Relaxed surfaces of BaAgAl4Si2 (R-3m)

Miller indices refer to the conventional cell with roughly a = 4.2 Å, c = 33.8 Å. A slab's termination, or an adsorbate's site, needn't be the most stable one. Unless it was free, the lattice is the bulk crystal's, which may come from another functional.

A (0001) slab (2 Ag, 8 Al, 2 Ba and 4 Si atoms), relaxed in PBEsol:
16
Lattice="4.2084 0 0 0 7.2891 0 0 0 27.0401" pbc="T T F"
Ba 0 7.26 8.204
Si 0 2.449 10.01
Si 2.104 6.026 10.071
Al 2.104 1.224 10.856
Al 0 4.825 10.866
Al 0 2.422 12.546
Al 2.104 6.081 12.622
Ag 2.104 1.215 13.52
Ag 0 4.859 13.52
Al 2.104 3.638 14.418
Al 0 0.007 14.494
Al 2.104 1.206 16.184
Al 0 4.894 16.174
Si 2.104 3.693 16.969
Si 0 7.27 17.03
Ba 0 2.459 18.836

A (0001) slab with Ba beyond the crystal's formula (1 Ag, 4 Al, 2 Ba and 2 Si atoms), relaxed in PBEsol:
9
Lattice="4.2084 0 0 -2.1042 3.6446 0 0 0 27.0401" pbc="T T F"
Ba 0 0 8.102
Si 0 2.43 10.128
Al 2.104 1.215 10.877
Al 0 2.43 12.681
Ag 2.104 1.215 13.52
Al 0 0 14.359
Al 2.104 1.215 16.163
Si 0 0 16.912
Ba 0 2.43 18.938

A (0001) slab with Al2BaSi2 beyond the crystal's formula (1 Ag, 6 Al, 2 Ba and 4 Si atoms), relaxed in PBEsol:
13
Lattice="4.2084 0 0 -2.1042 3.6446 0 0 0 32.9694" pbc="T T F"
Al 0 0 8.12
Si 0 2.43 8.476
Ba 2.104 1.215 10.849
Si 0 0 13.043
Al 0 2.43 13.827
Al 0 0 15.578
Ag 0 2.43 16.485
Al 2.104 1.215 17.391
Al 0 2.43 19.142
Si 2.104 1.215 19.927
Ba 0 0 22.121
Si 0 2.43 24.494
Al 2.104 1.215 24.849
